Relaxed structures: P-3m1 Ho2O2Se(01-11) on Im-3 CoSb3(110)

4 cells of Ho2O2Se(01-11) on 2 of CoSb3(110), with [11-2-3] along [1-1-1]; the film is strained by +4.6% and −3.2% in the plane and −0.1% along its normal. The learned potential PET-MAD placed the film on the substrate, for up to three pairs of terminations. DFT then relaxed up to 6 Å on each side of the interface, with the rest of the substrate held and the rest of the film rigid, and the same atoms of each slab alone.

The interface (32 Co, 56 Ho, 56 O, 96 Sb and 28 Se atoms), relaxed in r2SCAN+rVV10:
268
Lattice="7.811 0 0 2.6037 14.7286 0 0 0 60.48" pbc="T T F"
Co 3.855 0.066 7.243
Co 9.062 7.431 7.243
Sb 2.55 1.949 7.965
Sb 4.385 4.216 8.021
Sb 7.886 5.483 8.025
Sb 7.757 9.313 7.965
Sb 9.593 11.58 8.021
Sb 5.282 12.848 8.025
Sb 5.277 0.052 9.146
Sb 6.793 2.501 9.138
Sb 2.674 7.417 9.146
Sb 4.19 9.865 9.138
Sb 6.179 6.685 10.042
Sb 3.575 14.049 10.042
Co 1.281 1.845 10.132
Co 3.938 5.501 10.149
Co 6.489 9.21 10.132
Co 9.146 12.865 10.149
Sb 1.728 4.322 10.186
Sb 6.935 11.686 10.186
Sb 3.483 1.268 11.204
Sb 8.69 8.633 11.204
Sb 5.135 3.628 11.262
Sb 2.532 10.992 11.262
Sb 7.86 5.488 12.225
Sb 5.256 12.853 12.225
Sb 7.841 1.807 12.314
Sb 3.524 6.73 12.333
Sb 5.238 9.171 12.314
Sb 8.731 14.094 12.333
Co 3.905 0 13.348
Co 6.509 3.682 13.348
Co 1.302 7.364 13.348
Co 3.905 11.046 13.348
Sb 1.694 0.64 14.362
Sb 5.169 5.554 14.362
Sb 6.902 8.004 14.362
Sb 2.565 12.918 14.362
Sb 5.169 1.868 14.462
Sb 2.565 9.233 14.462
Sb 7.85 3.74 15.476
Sb 1.694 6.081 15.476
Sb 5.246 11.104 15.476
Sb 6.902 13.446 15.476
Co 1.302 1.841 16.537
Sb 3.513 3.039 16.49
Co 3.905 5.523 16.537
Co 6.509 9.205 16.537
Sb 8.721 10.403 16.49
Co 9.113 12.887 16.537
Sb 6.902 0.643 16.584
Sb 4.298 8.007 16.584
Sb 6.117 4.965 17.598
Sb 7.772 7.306 17.598
Sb 3.513 12.329 17.598
Sb 5.169 14.671 17.598
Sb 5.246 1.814 18.612
Sb 2.642 9.178 18.612
Sb 0.91 3.042 18.712
Sb 2.642 5.493 18.712
Sb 6.117 10.406 18.712
Sb 7.85 12.857 18.712
Co 3.905 0 19.726
Co 6.509 3.682 19.726
Co 1.302 7.364 19.726
Co 3.905 11.046 19.726
Sb 2.565 1.872 20.739
Sb 4.298 4.322 20.739
Sb 7.772 9.236 20.739
Sb 9.505 11.686 20.739
Sb 7.772 5.551 20.839
Sb 5.169 12.915 20.839
Sb 5.246 0.058 21.853
Sb 6.902 2.399 21.853
Sb 2.642 7.422 21.853
Sb 4.298 9.763 21.853
Co 1.302 1.841 22.914
Co 3.905 5.523 22.914
Sb 6.117 6.721 22.867
Co 6.509 9.205 22.914
Co 9.113 12.887 22.914
Sb 3.513 14.085 22.867
Sb 1.694 4.325 22.962
Sb 6.902 11.69 22.962
Sb 3.513 1.283 23.975
Sb 5.169 3.624 23.975
Sb 8.72 8.647 23.975
Sb 2.565 10.989 23.975
Sb 7.85 5.496 24.989
Sb 5.246 12.86 24.989
Sb 7.85 1.811 25.089
Sb 3.513 6.724 25.089
Sb 5.246 9.175 25.089
Sb 8.72 14.089 25.089
Co 3.905 0 26.103
Co 6.509 3.682 26.103
Co 1.302 7.364 26.103
Co 3.905 11.046 26.103
Sb 1.682 0.634 27.129
Sb 5.161 5.577 27.142
Sb 6.89 7.995 27.117
Sb 2.564 12.928 27.119
Sb 5.159 1.875 27.239
Sb 2.565 9.231 27.265
Sb 7.849 3.693 28.239
Sb 1.693 6.032 28.18
Sb 5.265 11.037 28.23
Sb 6.911 13.38 28.155
Co 1.322 1.819 29.336
Sb 3.487 3.083 29.259
Co 6.532 9.148 29.3
Sb 8.739 10.401 29.324
Co 9.075 12.902 29.307
Sb 6.863 0.671 29.428
Co 3.853 5.564 29.373
Sb 4.256 8.056 29.497
Sb 6.108 4.938 30.314
Sb 7.874 7.177 30.296
Sb 3.511 12.326 30.298
Sb 5.307 14.546 30.289
Sb 5.16 1.975 31.365
Sb 7.627 12.892 31.369
Sb 2.423 5.674 31.512
Sb 6.232 10.287 31.494
Sb 1.049 2.987 31.577
Sb 2.65 9.458 31.585
Co 6.622 3.688 32.3
Co 4.159 11.257 32.356
O 7.662 7.314 33.964
O 6.936 3.697 34.086
O 8.243 11.034 34.122
O 8.969 14.718 34.092
Se 4.884 11.958 34.417
Se 3.766 4.434 34.498
Ho 7.032 9.311 34.548
Se 3.054 0.753 34.568
Ho 5.657 1.962 34.643
Ho 6.339 5.784 34.646
Se 4.417 8.117 34.572
Ho 7.689 13.077 34.606
Ho 1.816 6.886 34.816
Ho 1.185 3.223 34.897
Ho 2.385 10.58 34.92
Ho 3.081 14.315 34.969
O 8.361 5.252 35.637
O 9.004 8.875 35.645
O 7.697 1.625 35.682
O 9.65 12.626 35.692
O 5.2 2.193 36.814
O 5.881 5.888 36.798
O 6.519 9.579 36.753
O 7.133 13.22 36.787
Ho 3.881 0.557 37.494
Ho 4.553 4.255 37.498
Ho 5.199 7.941 37.484
Ho 5.863 11.591 37.521
Se 1.997 2.997 37.647
Se 2.656 6.666 37.631
Se 3.295 10.361 37.64
Se 3.931 14.031 37.669
Ho 7.206 1.756 37.822
Ho 7.886 5.427 37.798
Ho 8.517 9.09 37.788
Ho 9.153 12.784 37.819
O 5.89 0.09 38.518
O 6.553 3.791 38.521
O 7.204 7.469 38.516
O 7.843 11.129 38.528
O 3.473 0.753 39.72
O 4.123 4.435 39.72
O 4.774 8.117 39.72
O 5.425 11.799 39.72
Ho 2.801 2.808 40.466
Ho 3.452 6.49 40.466
Ho 4.103 10.172 40.466
Ho 4.754 13.854 40.466
Se 8.047 1.528 40.59
Se 8.698 5.21 40.59
Se 9.349 8.892 40.59
Se 10 12.574 40.59
Ho 5.48 0.252 40.713
Ho 6.131 3.934 40.713
Ho 6.782 7.616 40.713
Ho 7.433 11.298 40.713
O 4.81 2.305 41.458
O 5.461 5.987 41.458
O 6.112 9.669 41.458
O 6.763 13.351 41.458
O 2.365 2.946 42.669
O 3.016 6.628 42.669
O 3.667 10.31 42.669
O 4.317 13.993 42.669
Ho 1.042 1.319 43.415
Ho 1.693 5.002 43.415
Ho 2.344 8.684 43.415
Ho 2.995 12.366 43.415
Se 6.288 0.039 43.539
Se 6.939 3.722 43.539
Se 7.59 7.404 43.539
Se 8.241 11.086 43.539
Ho 4.372 2.445 43.662
Ho 5.023 6.128 43.662
Ho 5.674 9.81 43.662
Ho 6.325 13.492 43.662
O 3.051 0.816 44.407
O 3.702 4.498 44.407
O 4.353 8.181 44.407
O 5.004 11.863 44.407
O 0.606 1.458 45.618
O 1.257 5.14 45.618
O 1.908 8.822 45.618
O 2.559 12.504 45.618
Ho 7.745 3.513 46.364
Ho 8.396 7.195 46.364
Ho 9.047 10.877 46.364
Ho 9.698 14.559 46.364
Se 5.18 2.233 46.488
Se 5.831 5.915 46.488
Se 6.482 9.597 46.488
Se 7.133 13.279 46.488
Ho 2.613 0.957 46.611
Ho 3.264 4.639 46.611
Ho 3.915 8.321 46.611
Ho 4.566 12.003 46.611
O 1.943 3.01 47.356
O 2.594 6.692 47.356
O 3.245 10.374 47.356
O 3.896 14.056 47.356
O 7.34 3.669 48.584
O 7.99 7.351 48.584
O 8.641 11.033 48.584
O 9.292 14.716 48.584
Ho 6.013 2.026 49.294
Ho 6.664 5.708 49.294
Ho 7.315 9.39 49.294
Ho 7.966 13.072 49.294
Se 3.426 0.777 49.438
Se 4.077 4.459 49.438
Se 4.727 8.141 49.438
Se 5.378 11.823 49.438
Ho 1.526 3.2 49.637
Ho 2.177 6.882 49.637
Ho 2.828 10.564 49.637
Ho 3.479 14.246 49.637
O 8.009 1.569 50.376
O 8.66 5.252 50.376
O 9.311 8.934 50.376
O 9.962 12.616 50.376
O 5.516 2.224 51.447
O 6.167 5.906 51.447
O 6.818 9.588 51.447
O 7.469 13.27 51.447
Ho 4.235 0.558 52.196
Ho 4.886 4.24 52.196
Ho 5.537 7.922 52.196
Ho 6.188 11.604 52.196
Ho 7.488 1.795 52.564
Ho 8.139 5.477 52.564
Ho 8.79 9.159 52.564
Ho 9.441 12.841 52.564
Se 2.36 2.974 52.672
Se 3.011 6.656 52.672
Se 3.662 10.339 52.672
Se 4.312 14.021 52.672
O 6.181 0.156 53.17
O 6.832 3.838 53.17
O 7.483 7.52 53.17
O 8.134 11.202 53.17

The strained slab of P-3m1 Ho2O2Se(01-11) alone (56 Ho, 56 O and 28 Se atoms), relaxed in r2SCAN+rVV10:
140
Lattice="7.811 0 0 2.6037 14.7286 0 0 0 33.6" pbc="T T F"
O 7.037 3.618 7.279
O 7.688 7.3 7.279
O 8.339 10.982 7.279
O 8.99 14.664 7.279
Se 3.052 0.805 7.748
Se 3.702 4.487 7.748
Se 4.354 8.169 7.748
Se 5.004 11.851 7.748
Ho 5.752 1.971 7.858
Ho 6.403 5.653 7.858
Ho 7.054 9.335 7.858
Ho 7.705 13.017 7.858
Ho 1.174 3.213 8.221
Ho 1.825 6.895 8.221
Ho 2.476 10.578 8.221
Ho 3.127 14.26 8.221
O 7.707 1.548 8.954
O 8.357 5.23 8.954
O 9.009 8.912 8.954
O 9.66 12.595 8.954
O 5.218 2.192 10.02
O 5.869 5.874 10.02
O 6.52 9.557 10.02
O 7.17 13.239 10.02
Ho 3.892 0.563 10.732
Ho 4.543 4.246 10.732
Ho 5.194 7.928 10.732
Ho 5.845 11.61 10.732
Se 1.989 2.987 10.933
Se 2.64 6.669 10.933
Se 3.291 10.351 10.933
Se 3.942 14.034 10.933
Ho 7.202 1.741 11.082
Ho 7.853 5.423 11.082
Ho 8.504 9.105 11.082
Ho 9.155 12.787 11.082
O 5.882 0.097 11.779
O 6.533 3.779 11.779
O 7.184 7.461 11.779
O 7.835 11.143 11.779
O 3.466 0.753 12.982
O 4.117 4.435 12.982
O 4.768 8.117 12.982
O 5.419 11.799 12.982
Ho 2.795 2.808 13.727
Ho 3.445 6.49 13.727
Ho 4.096 10.173 13.727
Ho 4.747 13.855 13.727
Se 8.041 1.528 13.851
Se 8.692 5.211 13.851
Se 9.343 8.893 13.851
Se 9.994 12.575 13.851
Ho 5.474 0.252 13.975
Ho 6.125 3.934 13.975
Ho 6.776 7.616 13.975
Ho 7.426 11.299 13.975
O 4.804 2.305 14.72
O 5.455 5.987 14.72
O 6.106 9.67 14.72
O 6.756 13.352 14.72
O 2.358 2.947 15.931
O 3.009 6.629 15.931
O 3.66 10.311 15.931
O 4.311 13.993 15.931
Ho 1.036 1.32 16.677
Ho 1.687 5.002 16.677
Ho 2.338 8.684 16.677
Ho 2.989 12.366 16.677
Se 6.282 0.04 16.8
Se 6.933 3.722 16.8
Se 7.584 7.404 16.8
Se 8.235 11.086 16.8
Ho 4.366 2.446 16.924
Ho 5.017 6.128 16.924
Ho 5.668 9.81 16.924
Ho 6.319 13.492 16.924
O 3.045 0.817 17.669
O 3.696 4.499 17.669
O 4.347 8.181 17.669
O 4.998 11.863 17.669
O 0.6 1.458 18.88
O 1.251 5.14 18.88
O 1.901 8.822 18.88
O 2.553 12.505 18.88
Ho 7.739 3.513 19.625
Ho 8.39 7.196 19.625
Ho 9.041 10.878 19.625
Ho 9.692 14.56 19.625
Se 5.174 2.233 19.749
Se 5.825 5.915 19.749
Se 6.476 9.598 19.749
Se 7.127 13.28 19.749
Ho 2.607 0.957 19.872
Ho 3.258 4.639 19.872
Ho 3.909 8.322 19.872
Ho 4.56 12.004 19.872
O 1.937 3.01 20.618
O 2.588 6.692 20.618
O 3.239 10.375 20.618
O 3.89 14.057 20.618
O 7.333 3.67 21.846
O 7.984 7.352 21.846
O 8.635 11.034 21.846
O 9.286 14.716 21.846
Ho 6.007 2.026 22.556
Ho 6.658 5.708 22.556
Ho 7.309 9.39 22.556
Ho 7.96 13.073 22.556
Se 3.419 0.777 22.699
Se 4.07 4.46 22.699
Se 4.721 8.142 22.699
Se 5.372 11.824 22.699
Ho 1.52 3.2 22.899
Ho 2.171 6.882 22.899
Ho 2.822 10.564 22.899
Ho 3.473 14.246 22.899
O 8.003 1.57 23.637
O 8.654 5.252 23.637
O 9.305 8.934 23.637
O 9.955 12.616 23.637
O 5.51 2.224 24.709
O 6.161 5.906 24.709
O 6.812 9.588 24.709
O 7.463 13.271 24.709
Ho 4.229 0.558 25.457
Ho 4.88 4.24 25.457
Ho 5.53 7.923 25.457
Ho 6.181 11.605 25.457
Ho 7.482 1.795 25.826
Ho 8.133 5.477 25.826
Ho 8.784 9.159 25.826
Ho 9.435 12.842 25.826
Se 2.354 2.975 25.934
Se 3.005 6.657 25.934
Se 3.655 10.339 25.934
Se 4.306 14.021 25.934
O 6.175 0.156 26.431
O 6.825 3.838 26.431
O 7.476 7.52 26.431
O 8.127 11.203 26.431

The interface (32 Co, 56 Ho, 56 O, 96 Sb and 28 Se atoms), relaxed in r2SCAN+rVV10:
268
Lattice="7.811 0 0 2.6037 14.7286 0 0 0 60.48" pbc="T T F"
Co 3.841 5.29 7.132
Co 9.049 12.654 7.132
Sb 1.929 3.842 7.273
Sb 7.136 11.207 7.273
Sb 3.52 1.29 7.97
Sb 8.727 8.654 7.97
Sb 5.198 3.575 8.064
Sb 2.594 10.94 8.064
Sb 7.811 1.815 9.003
Sb 3.469 6.766 9.002
Sb 5.207 9.18 9.003
Sb 8.677 14.131 9.002
Sb 8.175 5.242 9.193
Sb 5.571 12.606 9.193
Co 9.097 7.354 10.112
Co 6.494 14.718 10.112
Co 6.522 3.678 10.16
Co 3.918 11.042 10.16
Sb 1.655 0.65 11.068
Sb 5.154 5.577 11.088
Sb 6.863 8.014 11.068
Sb 2.55 12.942 11.088
Sb 5.184 1.85 11.205
Sb 2.581 9.214 11.205
Sb 7.848 3.739 12.267
Sb 1.691 6.09 12.258
Sb 5.245 11.104 12.267
Sb 6.898 13.454 12.258
Sb 3.513 3.039 13.242
Sb 8.721 10.403 13.242
Sb 6.902 0.643 13.337
Co 1.302 1.841 13.29
Co 3.905 5.523 13.29
Sb 4.298 8.007 13.337
Co 6.509 9.205 13.29
Co 9.113 12.887 13.29
Sb 6.117 4.965 14.351
Sb 7.772 7.306 14.351
Sb 3.513 12.329 14.351
Sb 5.169 14.671 14.351
Sb 5.246 1.814 15.364
Sb 2.642 9.178 15.364
Sb 0.91 3.042 15.465
Sb 2.642 5.493 15.465
Sb 6.117 10.406 15.465
Sb 7.85 12.857 15.465
Co 3.905 0 16.478
Co 6.509 3.682 16.478
Co 1.302 7.364 16.478
Co 3.905 11.046 16.478
Sb 2.565 1.872 17.492
Sb 4.298 4.322 17.492
Sb 7.772 9.236 17.492
Sb 9.505 11.686 17.492
Sb 7.772 5.551 17.592
Sb 5.169 12.915 17.592
Sb 5.246 0.058 18.606
Sb 6.902 2.399 18.606
Sb 2.642 7.422 18.606
Sb 4.298 9.763 18.606
Sb 6.117 6.721 19.62
Sb 3.513 14.085 19.62
Co 1.302 1.841 19.667
Sb 1.694 4.325 19.715
Co 3.905 5.523 19.667
Co 6.509 9.205 19.667
Sb 6.902 11.69 19.715
Co 9.113 12.887 19.667
Sb 3.513 1.283 20.728
Sb 5.169 3.624 20.728
Sb 8.72 8.647 20.728
Sb 2.565 10.989 20.728
Sb 7.85 5.496 21.742
Sb 5.246 12.86 21.742
Sb 7.85 1.811 21.842
Sb 3.513 6.724 21.842
Sb 5.246 9.175 21.842
Sb 8.72 14.089 21.842
Co 3.905 0 22.856
Co 6.509 3.682 22.856
Co 1.302 7.364 22.856
Co 3.905 11.046 22.856
Sb 1.694 0.64 23.87
Sb 5.169 5.554 23.87
Sb 6.902 8.004 23.87
Sb 2.565 12.918 23.87
Sb 5.169 1.868 23.97
Sb 2.565 9.233 23.97
Sb 7.85 3.74 24.984
Sb 1.694 6.081 24.984
Sb 5.246 11.104 24.984
Sb 6.902 13.446 24.984
Co 1.302 1.841 26.045
Sb 3.513 3.039 25.998
Co 3.905 5.523 26.045
Co 6.509 9.205 26.045
Sb 8.721 10.403 25.998
Co 9.113 12.887 26.045
Sb 6.902 0.643 26.092
Sb 4.298 8.007 26.092
Sb 6.112 4.957 27.059
Sb 7.777 7.298 27.069
Sb 3.511 12.305 27.075
Sb 5.142 14.662 27.1
Sb 5.156 1.816 28.113
Sb 2.609 9.164 28.105
Sb 0.912 3.029 28.262
Sb 2.675 5.457 28.294
Sb 6.149 10.38 28.252
Sb 7.84 12.866 28.28
Co 6.454 3.679 29.183
Co 9.088 7.343 29.223
Co 3.908 11.002 29.172
Co 3.799 0.025 29.268
Sb 7.39 5.78 30.105
Sb 9.527 11.585 30.236
Sb 4.793 13.096 30.175
Sb 4.269 4.276 30.405
Sb 7.757 9.173 30.353
Sb 2.433 1.866 30.487
Sb 6.858 2.299 31.11
Sb 2.633 7.506 31.343
Sb 4.356 9.869 31.384
Sb 4.905 0.238 31.513
Sb 2.512 14.013 31.634
Sb 5.478 6.889 31.953
Co 0.854 1.501 32.443
Co 6.452 9.126 32.351
O 2.092 1.091 33.884
O 2.848 4.718 34
O 4.041 12.139 34.147
O 3.282 8.458 34.347
Se 7.782 9.33 34.255
Se 6.799 1.829 34.41
Ho 1.552 3.168 34.642
Se 7.386 5.487 34.622
Ho 2.147 6.7 34.584
Ho 2.752 10.509 34.64
Se 8.591 12.899 34.634
Ho 3.43 14.128 34.657
Ho 4.101 0.625 34.811
Ho 4.773 4.353 34.901
Ho 5.996 11.692 34.939
Ho 5.294 8.046 35.002
O 3.529 2.623 35.636
O 4.125 6.277 35.715
O 4.756 10.081 35.74
O 5.445 13.794 35.664
O 1.036 3.267 36.814
O 1.625 6.977 36.802
O 2.234 10.636 36.808
O 2.947 14.343 36.835
Ho 7.516 1.654 37.533
Ho 8.148 5.325 37.505
Ho 8.787 8.999 37.546
Ho 9.416 12.711 37.513
Se 4.952 0.415 37.635
Se 5.604 4.055 37.657
Se 6.224 7.769 37.682
Se 6.861 11.446 37.679
Ho 3.026 2.813 37.816
Ho 3.624 6.508 37.833
Ho 4.265 10.212 37.849
Ho 4.955 13.887 37.824
O 2.335 4.857 38.544
O 3.618 12.24 38.539
O 1.692 1.189 38.554
O 2.959 8.547 38.554
O 7.062 1.842 39.744
O 7.713 5.524 39.744
O 8.364 9.207 39.744
O 9.015 12.889 39.744
Ho 5.739 0.216 40.489
Ho 6.39 3.898 40.489
Ho 7.041 7.58 40.489
Ho 7.692 11.262 40.489
Se 3.826 2.618 40.613
Se 4.477 6.3 40.613
Se 5.128 9.982 40.613
Se 5.779 13.664 40.613
Ho 1.258 1.341 40.736
Ho 1.909 5.024 40.736
Ho 2.56 8.706 40.736
Ho 3.211 12.388 40.736
O 8.399 3.395 41.482
O 9.05 7.077 41.482
O 9.701 10.759 41.482
O 10.352 14.441 41.482
O 5.303 0.354 42.693
O 5.954 4.036 42.693
O 6.605 7.718 42.693
O 7.256 11.4 42.693
Ho 4.632 2.409 43.438
Ho 5.282 6.091 43.438
Ho 5.933 9.773 43.438
Ho 6.584 13.456 43.438
Se 2.067 1.129 43.562
Se 2.718 4.811 43.562
Se 3.369 8.493 43.562
Se 4.02 12.175 43.562
Ho 7.962 3.535 43.685
Ho 8.613 7.217 43.685
Ho 9.264 10.899 43.685
Ho 9.914 14.582 43.685
O 6.641 1.906 44.431
O 7.292 5.588 44.431
O 7.943 9.27 44.431
O 8.594 12.953 44.431
O 4.196 2.547 45.642
O 4.847 6.229 45.642
O 5.497 9.912 45.642
O 6.148 13.594 45.642
Ho 2.873 0.921 46.387
Ho 3.524 4.603 46.387
Ho 4.175 8.285 46.387
Ho 4.826 11.967 46.387
Se 0.959 3.323 46.511
Se 1.61 7.005 46.511
Se 2.261 10.687 46.511
Se 2.912 14.369 46.511
Ho 6.203 2.046 46.634
Ho 6.854 5.729 46.634
Ho 7.505 9.411 46.634
Ho 8.156 13.093 46.634
O 4.882 0.417 47.38
O 5.533 4.1 47.38
O 6.184 7.782 47.38
O 6.835 11.464 47.38
O 2.467 1.077 48.608
O 3.118 4.759 48.608
O 3.769 8.441 48.608
O 4.42 12.123 48.608
Ho 1.792 3.115 49.318
Ho 2.442 6.798 49.318
Ho 3.093 10.48 49.318
Ho 3.744 14.162 49.318
Se 7.015 1.867 49.461
Se 7.666 5.549 49.461
Se 8.317 9.231 49.461
Se 8.968 12.913 49.461
Ho 4.465 0.607 49.661
Ho 5.116 4.289 49.661
Ho 5.767 7.971 49.661
Ho 6.418 11.653 49.661
O 3.788 2.659 50.4
O 4.438 6.341 50.4
O 5.089 10.023 50.4
O 5.74 13.706 50.4
O 1.295 3.314 51.471
O 1.946 6.996 51.471
O 2.596 10.678 51.471
O 3.247 14.36 51.471
Ho 7.824 1.648 52.219
Ho 8.475 5.33 52.219
Ho 9.126 9.012 52.219
Ho 9.777 12.694 52.219
Ho 3.267 2.885 52.587
Ho 3.918 6.567 52.587
Ho 4.569 10.249 52.587
Ho 5.22 13.931 52.587
Se 5.298 0.382 52.696
Se 5.95 4.064 52.696
Se 6.6 7.746 52.696
Se 7.251 11.428 52.696
O 1.96 1.245 53.193
O 2.61 4.928 53.193
O 3.261 8.61 53.193
O 3.912 12.292 53.193
